Relaxed point defects in ZrV2O7 (Pa-3)

Each is one defect in a periodic cell, named by the atoms that it adds and removes. Nearby atoms may have rearranged, and its site needn't be the most stable one. Unless it was free, the lattice is the bulk crystal's, which may come from another functional.

O in place of one V atom (O57V15Zr8, charge +4, atomic moments summing to 0.8 μB), loosely relaxed in r2SCAN:
80
Lattice="8.9144 8.9144 0 8.9144 0 -8.9144 0 8.9144 -8.9144" pbc="T T T"
O 9.707 8.301 -16.083
O 11.708 13.263 -15.865
O 11.834 12.304 -15.016
V 9.975 7.878 -14.462
O 9.679 6.234 -14.246
O 10.985 12.233 -14.058
O 11.587 8.293 -14.017
O 8.864 8.78 -13.425
O 13.58 13.48 -13.356
Zr 13.293 8.86 -13.054
O 16.001 14.264 -12.873
O 6.349 9.846 -12.738
O 8.581 11.511 -12.708
V 8.003 9.923 -12.404
O 13.939 16.184 -12.413
V 14.448 14.547 -12.26
O 9.721 5.146 -11.594
O 9.832 13.79 -11.602
O 12.407 9.572 -11.456
O 8.281 9.565 -10.769
O 14.202 14.022 -10.651
V 9.932 5.508 -9.954
V 3.292 10.031 -9.99
V 9.9 14.262 -9.942
V 12.361 9.929 -9.764
O 9.449 15.892 -9.804
O 9.459 7.115 -9.669
O 1.693 9.648 -9.639
O 11.573 5.331 -9.532
O 12.97 11.478 -9.532
O 3.663 11.576 -9.373
O 11.484 14.051 -9.4
O 10.755 9.879 -9.252
O 4.374 8.843 -9.155
O 8.958 4.372 -9.011
O 8.756 13.28 -9.021
Zr 4.476 4.451 -8.881
Zr 13.378 4.516 -8.943
O 13.311 8.765 -8.879
Zr 8.961 8.972 -8.878
O 7.028 8.133 -8.492
O 15.944 7.906 -8.357
O 8.256 1.748 -8.175
O 6.329 3.753 -8.206
O 6.117 12.512 -8.162
O 5.019 6.361 -8.059
V 5.422 7.959 -8.131
O 8.205 10.693 -8.017
V 7.955 3.398 -7.939
V 7.792 12.332 -7.866
O 13.79 6.187 -7.833
V 14.349 7.802 -7.792
O 3.656 4.123 -6.988
O 9.677 8.314 -7.041
O 8.39 3.816 -6.324
O 5.194 8.561 -6.312
O 8.118 12.843 -6.291
O 14.256 8.394 -6.219
O 4.677 9.798 -6.236
O 4.02 1.887 -5.437
V 3.455 3.47 -5.45
V 9.948 7.943 -5.412
O 9.689 6.255 -5.197
O 1.827 3.532 -4.982
O 11.54 8.296 -4.982
Zr 0.049 4.439 -4.476
Zr 8.866 4.54 -4.471
Zr 4.504 0.114 -4.42
O 8.802 8.857 -4.431
O 4.432 4.443 -4.279
O 7.084 5.266 -3.944
O 6.164 9.82 -3.948
O 5.007 7.078 -3.551
O 8.325 11.55 -3.626
V 7.805 9.951 -3.454
V 5.486 5.444 -3.37
O 3.61 0.979 -2.722
O 7.933 9.446 -1.844
O 5.405 5.005 -1.726
Zr 8.8 8.798 -0.069

O in place of one V atom (O57V15Zr8, charge -2, atomic moments summing to 0.9 μB), loosely relaxed in r2SCAN:
80
Lattice="8.9144 8.9144 0 8.9144 0 -8.9144 0 8.9144 -8.9144" pbc="T T T"
Zr 13.19 13.319 -17.657
O 12.13 12.749 -16.348
O 9.814 8.393 -16.045
V 9.922 7.914 -14.416
O 9.404 6.315 -14.273
O 12.436 10.716 -14.183
O 11.755 11.857 -14.012
O 11.524 7.998 -13.869
O 10.502 11.641 -13.564
O 8.883 8.964 -13.428
Zr 13.38 17.788 -13.398
Zr 13.307 8.965 -13.348
Zr 8.943 13.332 -13.317
O 13.571 13.413 -13.207
O 6.252 9.766 -12.795
O 16.131 14.177 -12.709
O 13.95 16.063 -12.621
V 7.865 9.941 -12.355
O 8.222 11.596 -12.449
V 14.444 14.407 -12.302
O 9.817 4.986 -11.618
O 3.532 9.422 -11.617
O 9.887 13.894 -11.56
O 12.516 9.609 -11.55
O 8.065 9.446 -10.749
O 14.181 14.02 -10.606
V 9.985 5.521 -10.019
V 3.407 10.029 -10.042
O 3.901 11.628 -10.049
V 12.359 9.958 -9.894
V 9.94 14.377 -9.928
O 9.375 7.106 -9.847
O 9.547 16.027 -9.789
O 11.618 5.542 -9.67
O 12.854 11.546 -9.583
O 1.788 9.862 -9.526
O 10.74 9.733 -9.425
O 11.495 14.128 -9.327
O 13.394 8.845 -9.012
O 4.473 9.05 -8.996
O 8.78 13.413 -9.016
O 9.079 4.423 -8.935
Zr 4.519 4.531 -8.875
Zr 8.888 8.894 -8.931
O 16.068 8.054 -8.382
O 6.398 3.816 -8.282
O 7.048 8.132 -8.317
O 6.207 12.452 -8.309
O 8.293 1.814 -8.153
O 8.356 10.73 -8.13
O 13.974 6.281 -7.989
O 4.897 6.422 -8.02
V 8.014 3.468 -7.909
V 14.431 7.884 -7.923
V 5.404 8.031 -7.907
V 7.833 12.343 -7.937
O 9.666 8.198 -7.139
O 3.773 3.954 -7.004
O 8.291 3.848 -6.276
O 14.223 8.47 -6.344
O 5.172 8.586 -6.315
O 8.088 12.823 -6.332
V 9.93 7.793 -5.514
V 3.492 3.484 -5.407
O 9.709 6.12 -5.284
O 3.91 1.859 -5.237
O 1.852 3.695 -5.063
O 11.515 8.182 -5.125
O 8.806 8.718 -4.504
Zr 8.889 13.378 -4.49
O 4.491 4.485 -4.332
O 7.208 5.327 -3.945
O 6.244 9.816 -3.937
O 8.459 11.445 -3.752
O 5.072 7.204 -3.677
V 7.884 9.877 -3.507
V 5.56 5.563 -3.423
O 8.076 9.447 -1.878
O 5.445 5.2 -1.834
Zr 0.032 0.012 -0.04

Zr in place of one O atom (O55V16Zr9, charge +2), loosely relaxed in r2SCAN:
80
Lattice="8.9144 8.9144 0 8.9144 0 -8.9144 0 8.9144 -8.9144" pbc="T T T"
Zr 8.981 9.024 -17.746
O 9.81 8.253 -16.025
O 12.651 13.203 -15.839
V 10.04 7.811 -14.401
O 9.584 6.195 -14.173
V 12.641 12.572 -14.246
O 11.672 8.102 -14.02
O 13.209 11 -13.996
O 9.03 8.82 -13.364
O 11.033 12.629 -13.376
O 13.725 15.753 -13.052
O 15.872 13.798 -12.918
O 6.361 9.542 -12.849
O 8.432 11.472 -12.674
V 14.22 14.185 -12.674
V 7.969 9.845 -12.403
O 12.361 9.409 -11.624
O 9.669 4.972 -11.548
O 3.775 9.48 -11.531
Zr 11.763 13.116 -11.477
O 9.769 13.864 -11.479
O 13.679 13.859 -10.968
O 8.178 9.48 -10.77
O 12.367 11.717 -10.109
V 9.898 5.483 -9.957
V 12.285 9.933 -10.034
V 3.504 9.992 -9.933
O 9.466 7.105 -9.812
V 9.79 14.483 -9.816
O 9.405 16.092 -9.783
O 3.915 11.609 -9.669
O 11.513 14.226 -9.577
O 11.503 5.27 -9.481
O 1.888 9.754 -9.486
O 10.791 9.577 -9.375
O 13.571 9.259 -9.078
O 8.85 4.52 -8.894
Zr 13.335 4.568 -8.863
Zr 8.88 8.864 -8.903
O 4.501 8.969 -8.873
Zr 4.493 4.514 -8.833
O 8.85 13.436 -8.827
O 6.244 3.58 -8.49
O 7.072 7.983 -8.418
O 13.92 6.497 -8.345
O 16.075 8.207 -8.283
O 6.22 12.614 -8.285
O 8.254 10.698 -8.192
O 4.945 6.282 -8.07
O 8.431 1.908 -7.989
V 14.416 8.079 -8.012
V 7.861 3.488 -7.907
V 5.479 7.914 -7.889
V 7.824 12.306 -7.879
O 3.595 3.777 -7.21
O 9.606 8.291 -7.053
O 14.08 8.491 -6.413
O 8.009 3.992 -6.291
O 5.386 8.423 -6.278
O 8.119 12.672 -6.274
V 3.484 3.456 -5.507
V 9.892 7.834 -5.446
O 9.697 6.142 -5.266
O 3.989 1.874 -5.221
O 1.89 3.632 -5.022
O 11.46 8.262 -5.003
O 4.531 4.564 -4.601
Zr 8.872 4.43 -4.497
Zr 13.378 8.9 -4.502
Zr 4.544 8.963 -4.473
Zr 8.903 13.293 -4.452
O 8.759 8.639 -4.365
O 7.184 5.26 -3.797
O 6.269 9.756 -3.683
O 8.531 11.39 -3.717
O 5.128 7.149 -3.646
V 5.51 5.508 -3.458
V 7.933 9.852 -3.37
O 5.199 5.03 -1.878
O 8.169 9.548 -1.726

Zr in place of one O atom (O55V16Zr9, charge +4), loosely relaxed in r2SCAN:
80
Lattice="8.9144 8.9144 0 8.9144 0 -8.9144 0 8.9144 -8.9144" pbc="T T T"
O 12.454 13.12 -16.003
V 12.559 12.507 -14.453
V 10.011 7.833 -14.428
O 13.244 10.991 -14.308
O 9.594 6.207 -14.186
O 11.558 8.244 -13.804
O 8.855 8.839 -13.575
Zr 13.411 9.041 -13.431
O 11.165 12.603 -13.38
O 15.788 13.889 -13.078
O 13.693 15.738 -13.055
V 14.175 14.163 -12.77
O 6.322 9.55 -12.743
O 8.424 11.485 -12.711
V 7.963 9.851 -12.444
O 12.235 10.323 -11.657
O 9.547 5.093 -11.563
O 3.731 9.409 -11.556
O 9.826 13.505 -11.403
Zr 11.695 12.45 -11.336
O 13.453 13.401 -11.315
O 8.359 9.411 -10.855
V 9.924 5.435 -9.953
V 3.424 10.032 -10.011
V 12.368 9.901 -9.933
O 3.894 11.658 -9.85
V 9.867 14.392 -9.866
O 9.62 16.028 -9.937
O 11.594 5.342 -9.676
O 9.343 6.976 -9.59
O 1.795 9.842 -9.587
O 11.519 13.918 -9.594
O 12.44 11.588 -9.475
O 10.902 9.357 -9.395
O 13.682 8.961 -9.347
Zr 13.363 4.539 -8.969
O 9.078 4.234 -8.94
Zr 0.081 8.917 -8.882
Zr 8.866 8.857 -8.904
O 4.355 9.085 -8.819
O 8.781 13.635 -8.785
Zr 4.517 4.478 -8.639
O 6.336 3.671 -8.489
O 6.963 8.258 -8.401
O 8.432 10.824 -8.352
O 4.946 6.382 -8.319
O 16.139 7.985 -8.296
O 6.202 12.54 -8.253
O 13.912 6.385 -8.123
O 8.329 1.745 -7.976
V 14.473 7.962 -8.014
V 7.957 3.383 -7.929
V 5.374 8.014 -7.927
V 7.848 12.35 -7.905
O 1.029 8.205 -7.177
O 9.519 8.302 -7.017
O 3.759 4.057 -6.912
O 14.113 8.595 -6.484
O 8.184 3.943 -6.331
O 5.216 8.339 -6.256
O 8.159 12.618 -6.279
V 9.878 7.9 -5.41
V 3.531 3.55 -5.262
O 4.071 1.97 -5.114
O 9.723 6.203 -5.127
O 11.469 8.355 -5.078
O 1.899 3.625 -4.887
Zr 8.834 4.482 -4.499
Zr 13.387 8.926 -4.539
Zr 8.921 13.299 -4.464
O 8.767 8.773 -4.356
O 4.482 4.632 -4.246
O 7.196 5.416 -3.867
O 6.199 9.835 -3.709
O 8.435 11.486 -3.588
O 5.056 7.298 -3.528
V 5.566 5.685 -3.34
V 7.866 9.91 -3.341
O 5.465 5.232 -1.731
O 8.066 9.474 -1.721

Zr in place of one O atom (O55V16Zr9, charge +6), loosely relaxed in r2SCAN:
80
Lattice="8.9144 8.9144 0 8.9144 0 -8.9144 0 8.9144 -8.9144" pbc="T T T"
O 9.648 8.389 -15.976
O 12.425 13.053 -15.952
V 9.921 7.895 -14.374
V 12.506 12.509 -14.252
O 9.655 6.244 -14.161
O 12.937 10.931 -14.053
O 10.777 12.778 -14.08
O 11.482 8.314 -13.903
O 8.772 8.781 -13.304
Zr 13.355 8.923 -13.296
Zr 4.528 8.994 -13.28
Zr 8.758 13.157 -13.278
O 13.398 13.623 -13.316
O 6.304 10.05 -13.084
O 16.133 14.138 -12.731
O 5.355 7.275 -12.382
V 7.827 9.901 -12.412
O 8.607 11.469 -12.384
V 14.562 14.53 -12.236
O 9.789 14.686 -12.152
O 9.876 4.928 -11.574
O 12.579 9.502 -11.463
O 3.733 9.683 -11.492
O 7.658 9.405 -10.791
O 14.276 13.981 -10.669
V 9.884 14.57 -10.246
V 9.884 5.57 -10.051
O 9.299 7.121 -9.949
V 12.247 9.998 -9.87
V 3.455 10.029 -9.849
O 11.463 14.369 -9.767
O 9.363 16.06 -9.778
O 12.564 11.666 -9.736
O 3.682 11.705 -9.553
O 8.879 13.369 -9.499
O 10.619 9.586 -9.449
O 1.863 9.655 -9.392
Zr 8.671 9.028 -9.151
O 11.324 5.413 -9
Zr 8.869 0.043 -8.869
O 4.635 9.101 -8.908
Zr 13.2 13.491 -8.935
O 8.964 4.58 -8.797
O 13.319 9.134 -8.778
O 6.318 12.679 -8.398
O 8.163 1.942 -8.266
O 15.948 8.244 -8.251
O 8.365 10.848 -8.252
O 6.155 3.798 -8.193
O 13.855 6.403 -8.246
O 4.922 6.399 -8.139
O 7.22 8.078 -8.115
V 7.994 12.492 -8.142
V 7.756 3.508 -7.957
V 5.496 7.974 -7.855
V 14.312 7.999 -7.855
O 3.51 3.903 -7.17
Zr 10.444 4.795 -7.142
O 8.345 13.028 -6.591
O 8.53 3.916 -6.393
O 5.162 8.434 -6.271
O 14.019 8.227 -6.198
O 9.89 6.316 -5.968
V 3.395 3.321 -5.578
O 3.783 1.673 -5.431
O 1.83 3.539 -5.024
O 4.481 4.305 -4.561
Zr 8.95 13.319 -4.603
V 10.087 7.189 -4.441
O 11.611 7.765 -4.368
O 8.972 8.455 -4.311
O 7.083 5.186 -4.02
O 6.354 9.568 -3.876
O 8.407 11.392 -3.948
O 4.919 6.988 -3.81
V 5.397 5.402 -3.59
V 7.969 9.823 -3.496
O 5.149 5.015 -1.954
O 8.208 9.571 -1.852
Zr 4.573 4.549 -0.093

Zr in place of one O atom (O55V16Zr9, charge +3, atomic moments summing to 0.9 μB), loosely relaxed in r2SCAN:
80
Lattice="8.9144 8.9144 0 8.9144 0 -8.9144 0 8.9144 -8.9144" pbc="T T T"
O 9.97 8.224 -16.081
O 12.428 13.12 -16.029
V 12.552 12.512 -14.475
V 10.01 7.836 -14.423
O 13.248 10.995 -14.334
O 9.592 6.207 -14.194
O 11.546 8.236 -13.772
O 8.84 8.835 -13.579
Zr 13.382 9.083 -13.392
O 11.157 12.598 -13.419
O 15.799 13.917 -13.114
O 13.674 15.758 -13.083
V 14.17 14.175 -12.836
O 6.302 9.543 -12.747
O 8.39 11.473 -12.702
V 7.942 9.84 -12.443
O 12.256 10.337 -11.69
O 9.536 5.083 -11.56
O 3.714 9.424 -11.559
O 13.467 13.394 -11.418
O 9.87 13.472 -11.415
Zr 11.705 12.422 -11.316
O 8.323 9.389 -10.855
V 3.427 10.043 -10.009
V 9.919 5.427 -9.95
V 12.379 9.862 -9.933
O 3.906 11.67 -9.862
O 9.657 16.054 -9.941
V 9.865 14.394 -9.85
O 11.592 5.352 -9.683
O 9.327 6.964 -9.587
O 1.8 9.874 -9.571
O 11.553 13.868 -9.614
O 12.546 11.581 -9.502
O 10.859 9.397 -9.417
O 13.72 8.918 -9.344
Zr 13.371 4.552 -8.97
O 9.09 4.227 -8.929
Zr 0.098 8.888 -8.895
Zr 8.868 8.857 -8.909
O 4.369 9.093 -8.833
O 8.771 13.587 -8.774
Zr 4.486 4.463 -8.633
O 6.347 3.697 -8.44
O 6.962 8.243 -8.366
O 4.925 6.387 -8.293
O 8.387 10.795 -8.341
O 16.164 7.992 -8.25
O 6.183 12.542 -8.24
O 13.932 6.377 -8.111
O 8.327 1.738 -7.989
V 14.486 7.963 -8.008
V 7.968 3.377 -7.907
V 5.363 8.015 -7.907
V 7.834 12.335 -7.899
O 9.515 8.298 -7.018
O 3.734 4.063 -6.897
O 14.087 8.609 -6.486
O 8.234 3.915 -6.305
O 8.16 12.59 -6.268
O 5.171 8.367 -6.244
V 9.861 7.903 -5.409
V 3.527 3.559 -5.252
O 4.066 1.98 -5.11
O 9.722 6.209 -5.129
O 11.442 8.381 -5.069
O 1.899 3.639 -4.864
Zr 8.883 4.469 -4.46
Zr 13.37 8.928 -4.546
Zr 8.908 13.304 -4.472
O 8.734 8.768 -4.362
O 4.5 4.644 -4.254
O 7.221 5.412 -3.856
O 6.194 9.859 -3.701
O 8.444 11.487 -3.583
O 5.081 7.311 -3.545
V 5.587 5.697 -3.35
V 7.859 9.917 -3.336
O 5.464 5.251 -1.739
O 8.065 9.474 -1.719

Zr in place of one O atom (O55V16Zr9, charge +5, atomic moments summing to 0.9 μB), loosely relaxed in r2SCAN:
80
Lattice="8.9144 8.9144 0 8.9144 0 -8.9144 0 8.9144 -8.9144" pbc="T T T"
Zr 13.536 13.505 -17.649
O 9.867 8.165 -16.1
O 13.246 13.477 -15.335
O 12.961 10.681 -14.529
V 9.958 7.83 -14.429
V 12.399 12.213 -14.314
O 9.504 6.225 -14.107
O 11.555 8.133 -13.865
V 14.123 14.236 -13.818
O 8.904 8.93 -13.57
O 10.813 12.382 -13.53
O 15.746 14.019 -13.55
O 13.665 15.778 -13.422
Zr 8.893 4.419 -13.254
O 6.304 9.399 -12.716
O 13.199 12.994 -12.75
O 14.923 9.83 -12.577
O 8.217 11.489 -12.611
V 7.922 9.817 -12.393
O 12.007 10.322 -11.679
O 3.82 9.689 -11.514
Zr 11.666 12.423 -11.511
O 9.702 5.032 -11.448
O 9.828 13.473 -11.393
O 8.393 9.37 -10.825
V 12.376 9.974 -9.986
O 11.823 14.019 -9.953
O 9.674 16.031 -9.955
V 3.518 10.068 -9.888
V 10.086 14.428 -9.919
V 10 5.421 -9.82
O 12.626 11.708 -9.698
O 9.667 7.062 -9.603
O 13.697 9.005 -9.472
O 1.874 9.846 -9.53
O 4.039 11.616 -9.384
O 11.579 5.086 -9.261
O 10.977 9.572 -9.212
O 8.808 4.484 -8.883
O 4.418 8.916 -8.859
Zr 8.964 8.854 -8.876
Zr 0.109 8.953 -8.911
O 9.273 13.592 -8.679
Zr 4.419 4.41 -8.468
O 7.073 8.155 -8.476
O 5.075 6.265 -8.365
O 8.5 10.823 -8.358
O 6.184 3.524 -8.296
O 16.118 8.179 -8.24
O 6.507 12.784 -8.183
O 8.447 1.846 -8.066
O 13.939 6.527 -8.074
V 5.495 7.89 -7.989
V 14.447 8.133 -8.026
V 7.875 3.413 -7.89
V 8.13 12.395 -7.865
O 9.539 8.277 -6.954
O 3.438 4.193 -6.824
O 14.001 8.794 -6.533
O 8.124 3.912 -6.279
O 5.365 8.165 -6.292
O 8.466 12.537 -6.238
V 9.784 7.945 -5.309
O 4.026 2.001 -5.214
V 3.394 3.549 -5.195
O 9.566 6.26 -4.973
O 11.359 8.394 -4.869
O 1.813 3.512 -4.667
Zr 4.521 8.807 -4.627
Zr 8.746 4.438 -4.455
Zr 13.321 9.016 -4.525
O 8.611 8.932 -4.409
O 4.381 4.554 -4.144
O 7.083 5.333 -3.761
O 4.993 7.193 -3.466
O 8.125 11.615 -3.492
V 7.692 9.976 -3.321
V 5.476 5.581 -3.233
O 8.027 9.466 -1.744
O 5.368 5.176 -1.599

Zr in place of one V atom (O56V15Zr9, charge -1), loosely relaxed in r2SCAN:
80
Lattice="8.9144 8.9144 0 8.9144 0 -8.9144 0 8.9144 -8.9144" pbc="T T T"
Zr 8.969 8.971 -17.773
O 12.375 12.944 -16.247
O 9.76 8.421 -15.94
O 12.939 10.5 -14.359
Zr 12.318 12.327 -14.421
V 9.921 7.928 -14.326
O 9.413 6.314 -14.192
O 11.545 7.998 -13.888
O 10.493 12.378 -13.795
Zr 17.802 13.379 -13.393
Zr 13.349 17.805 -13.365
O 8.956 9.007 -13.293
O 13.48 13.483 -13.256
O 6.256 9.737 -12.87
O 16.089 14.296 -12.754
O 8.158 11.625 -12.424
O 13.989 16.093 -12.447
V 7.835 9.973 -12.313
V 14.471 14.474 -12.268
O 9.735 4.965 -11.573
O 12.506 9.494 -11.581
O 3.634 9.413 -11.517
O 9.621 14.056 -11.528
O 7.971 9.488 -10.693
O 14.298 13.992 -10.649
V 9.97 5.517 -9.992
V 12.325 9.938 -9.966
O 9.489 7.139 -9.856
V 3.502 9.924 -9.904
V 9.905 14.406 -9.904
O 3.943 11.546 -9.833
O 12.801 11.555 -9.805
O 11.62 5.403 -9.666
O 9.512 16.029 -9.611
O 10.698 9.768 -9.511
O 11.54 14.146 -9.538
O 1.888 9.765 -9.411
O 8.999 4.537 -8.874
Zr 8.898 8.901 -8.93
O 13.348 8.929 -8.931
O 8.893 13.352 -8.901
Zr 13.375 13.351 -8.937
O 4.538 8.961 -8.827
O 6.307 3.636 -8.408
O 7.137 7.971 -8.338
O 16.026 8.214 -8.317
O 6.242 12.506 -8.331
O 14.051 6.301 -8.206
O 8.413 1.889 -8.069
O 4.96 6.259 -8.091
O 8.316 10.7 -8.065
V 7.923 3.503 -7.907
V 5.516 7.839 -7.858
V 14.403 7.925 -7.922
V 7.859 12.327 -7.891
O 3.633 3.814 -7.138
O 9.764 8.323 -7.13
O 7.999 3.942 -6.284
O 14.146 8.294 -6.287
O 8.022 12.803 -6.275
O 5.402 8.171 -6.209
V 3.399 3.403 -5.511
V 9.939 7.861 -5.505
O 3.811 1.776 -5.273
O 9.499 6.244 -5.326
O 1.772 3.638 -5.097
O 11.556 8.023 -5.03
O 4.408 4.415 -4.501
Zr 4.472 8.866 -4.469
O 8.933 8.894 -4.477
Zr 8.863 4.447 -4.441
O 7.033 5.407 -4.021
O 6.302 9.622 -3.778
O 8.293 11.541 -3.685
V 5.442 5.446 -3.469
O 4.891 7.037 -3.51
V 7.926 9.905 -3.426
O 5.402 4.895 -1.878
O 8.218 9.51 -1.803
Zr 4.442 4.473 -0.048

V in place of one O atom (O55V17Zr8, charge +1, atomic moments summing to 1.9 μB), loosely relaxed in r2SCAN:
80
Lattice="8.9144 8.9144 0 8.9144 0 -8.9144 0 8.9144 -8.9144" pbc="T T T"
Zr 8.96 8.995 -17.772
O 9.696 8.313 -15.963
O 12.633 13.201 -15.78
V 10.018 7.836 -14.363
V 12.629 12.521 -14.192
O 9.537 6.233 -14.118
O 11.673 8.073 -14.058
O 13.205 10.93 -14.043
O 9.091 8.847 -13.252
O 11.093 12.643 -13.285
Zr 8.957 13.334 -13.339
O 13.805 15.778 -13.113
O 6.382 9.55 -12.909
O 15.875 13.701 -12.878
V 14.235 14.188 -12.69
O 8.429 11.484 -12.595
V 7.958 9.858 -12.359
O 12.332 9.373 -11.656
O 9.591 4.948 -11.504
O 3.819 9.496 -11.517
V 11.82 13.24 -11.505
O 9.975 13.947 -11.519
O 13.603 13.9 -11.002
O 8.053 9.476 -10.718
O 12.382 11.782 -10.261
V 12.21 10.043 -10.121
V 9.868 5.499 -9.931
V 3.523 9.984 -9.91
O 9.509 7.144 -9.821
V 9.773 14.431 -9.812
O 9.338 16.054 -9.692
O 3.894 11.607 -9.613
O 11.472 5.226 -9.477
O 1.915 9.689 -9.467
O 10.686 9.742 -9.466
O 11.481 14.121 -9.537
O 13.449 9.368 -9.091
O 8.793 13.193 -9.032
Zr 4.434 4.479 -8.897
Zr 8.878 8.892 -8.887
O 4.554 8.978 -8.866
O 8.81 4.619 -8.813
Zr 13.311 4.586 -8.804
O 6.237 3.607 -8.439
O 13.816 6.57 -8.388
O 7.103 7.921 -8.381
O 15.967 8.313 -8.366
O 6.184 12.647 -8.216
O 8.455 1.946 -8.067
O 4.931 6.263 -8.145
V 14.313 8.163 -8.071
O 8.137 10.622 -8.063
V 7.856 3.506 -7.864
V 5.494 7.872 -7.897
V 7.809 12.285 -7.896
O 3.631 3.773 -7.185
O 9.693 8.303 -7.078
O 14.01 8.561 -6.462
O 5.375 8.336 -6.272
O 8.225 12.788 -6.342
O 8.056 3.919 -6.221
V 3.534 3.477 -5.482
V 9.921 7.79 -5.476
O 9.702 6.101 -5.358
O 3.951 1.871 -5.189
O 1.958 3.734 -4.969
O 11.468 8.213 -4.957
O 4.653 4.527 -4.581
Zr 4.54 8.931 -4.476
Zr 13.385 8.891 -4.499
Zr 8.906 13.282 -4.457
O 8.748 8.558 -4.409
O 8.571 11.324 -3.855
O 7.278 5.273 -3.697
O 6.285 9.71 -3.705
O 5.152 7.116 -3.627
V 5.581 5.489 -3.41
V 7.956 9.809 -3.432
O 5.217 5.011 -1.842
O 8.235 9.563 -1.787

V in place of one O atom (O55V17Zr8, charge +3, atomic moments summing to 3.5 μB), loosely relaxed in r2SCAN:
80
Lattice="8.9144 8.9144 0 8.9144 0 -8.9144 0 8.9144 -8.9144" pbc="T T T"
O 12.062 13.151 -16.133
O 9.608 8.371 -15.962
V 12.356 12.619 -14.452
V 9.883 7.851 -14.388
O 9.495 6.223 -14.186
O 12.623 10.993 -14.197
O 11.481 8.181 -13.927
O 10.787 13.21 -13.934
O 13.549 13.569 -13.677
O 8.804 8.777 -13.277
Zr 13.271 9.025 -13.329
Zr 8.76 13.221 -13.114
O 6.249 9.842 -12.98
O 16.086 14.11 -12.659
O 14.176 16.106 -12.518
V 7.79 9.816 -12.364
O 8.407 11.44 -12.444
V 14.465 14.451 -12.37
O 9.681 14.089 -11.587
O 9.718 4.843 -11.508
O 3.708 9.532 -11.497
O 12.41 9.624 -11.546
O 13.989 13.901 -10.85
O 7.747 9.367 -10.713
V 10.092 5.577 -10.041
O 9.448 7.146 -9.923
V 12.251 9.933 -9.873
V 3.485 9.993 -9.882
V 9.846 14.357 -9.873
O 11.764 5.58 -9.768
O 3.765 11.671 -9.717
O 12.775 11.511 -9.552
O 9.416 15.946 -9.569
O 1.909 9.626 -9.395
O 10.628 9.691 -9.356
O 11.434 14.084 -9.385
Zr 8.742 8.892 -9.072
O 13.267 8.796 -9.002
O 8.748 13.266 -9.022
Zr 8.893 0.041 -8.934
Zr 4.457 4.508 -8.903
O 4.686 9.122 -8.907
O 9.439 4.656 -8.629
O 6.425 4.031 -8.449
O 15.94 8.248 -8.325
O 6.134 12.447 -8.252
O 8.414 1.914 -8.199
O 4.883 6.425 -8.158
O 7.195 7.993 -8.094
O 8.278 10.647 -8.058
V 7.994 3.549 -7.999
O 14.021 6.244 -8.048
V 14.338 7.911 -7.903
V 7.798 12.275 -7.892
V 5.486 7.972 -7.836
O 3.867 3.889 -7.016
V 10.272 5.057 -6.852
O 10.014 6.849 -6.916
O 8.652 4.213 -6.325
O 14.002 8.378 -6.307
O 8.056 12.795 -6.31
O 5.145 8.442 -6.243
V 3.494 3.446 -5.434
O 3.768 1.784 -5.216
V 9.986 7.547 -5.234
O 1.866 3.739 -5.133
O 11.538 7.817 -4.67
O 8.705 8.635 -4.706
Zr 8.934 13.284 -4.483
Zr 13.316 8.911 -4.429
O 4.495 4.44 -4.329
O 7.118 5.433 -4.102
O 6.217 9.762 -3.873
O 8.476 11.35 -3.844
O 4.925 7.152 -3.633
V 7.891 9.789 -3.571
V 5.5 5.579 -3.476
O 8.213 9.347 -1.965
O 5.515 5.092 -1.845
Zr 4.529 4.547 -0.142

V in place of one O atom (O55V17Zr8, charge +5, atomic moments summing to 1.8 μB), loosely relaxed in r2SCAN:
80
Lattice="8.9144 8.9144 0 8.9144 0 -8.9144 0 8.9144 -8.9144" pbc="T T T"
O 12.059 13.087 -16.072
O 9.6 8.416 -15.955
V 12.392 12.487 -14.384
V 9.887 7.954 -14.35
O 12.938 10.93 -14.247
O 9.484 6.344 -14.07
O 11.494 8.264 -13.942
O 10.724 12.659 -13.918
O 13.299 13.635 -13.504
O 8.853 9.017 -13.319
Zr 13.345 8.962 -13.341
Zr 8.727 13.225 -13.215
O 6.253 9.987 -13.056
O 15.989 14.027 -12.873
O 5.323 7.246 -12.507
V 7.775 9.951 -12.37
V 14.449 14.489 -12.375
O 8.367 11.594 -12.232
O 9.763 14.657 -11.995
O 12.52 9.634 -11.573
O 9.561 4.94 -11.529
O 3.699 9.592 -11.486
O 7.674 9.305 -10.798
O 14.135 13.96 -10.804
V 10.043 5.586 -10.062
V 9.884 14.513 -10.12
V 12.266 9.988 -9.926
O 11.704 5.488 -9.823
O 9.48 7.154 -9.767
V 3.463 9.992 -9.849
O 3.778 11.65 -9.601
O 12.736 11.599 -9.642
O 11.457 14.233 -9.647
O 9.428 16.028 -9.642
O 10.62 9.727 -9.503
O 1.87 9.653 -9.368
O 8.811 13.345 -9.432
Zr 8.721 8.994 -9.152
O 13.268 8.917 -8.956
Zr 8.864 0.047 -8.874
Zr 4.395 4.555 -8.95
O 4.652 9.076 -8.907
O 9.372 4.587 -8.627
O 8.226 1.989 -8.378
O 6.414 4.005 -8.4
O 15.925 8.252 -8.282
O 6.246 12.616 -8.316
O 4.963 6.395 -8.181
O 8.32 10.797 -8.229
O 13.91 6.305 -8.1
O 7.242 8.072 -8.114
V 7.918 12.437 -8.095
V 7.961 3.574 -8.018
V 14.294 7.95 -7.889
V 5.529 7.963 -7.861
O 3.76 3.912 -7.102
V 10.256 4.654 -6.826
O 8.317 12.987 -6.56
O 8.497 3.807 -6.327
O 5.194 8.373 -6.26
O 13.948 8.352 -6.277
O 9.727 6.098 -5.736
V 3.464 3.422 -5.504
O 3.708 1.751 -5.3
O 1.881 3.779 -5.084
Zr 8.916 13.326 -4.571
Zr 4.455 0.066 -4.396
O 4.531 4.357 -4.414
V 10.035 7.126 -4.356
O 11.57 7.699 -4.422
O 8.92 8.407 -4.31
O 7.105 5.399 -4.128
O 8.5 11.343 -3.965
O 6.339 9.628 -3.9
O 4.88 7.069 -3.661
V 5.47 5.506 -3.519
V 7.968 9.802 -3.515
O 5.475 5.027 -1.887
O 8.201 9.509 -1.875
Zr 4.532 4.562 -0.161
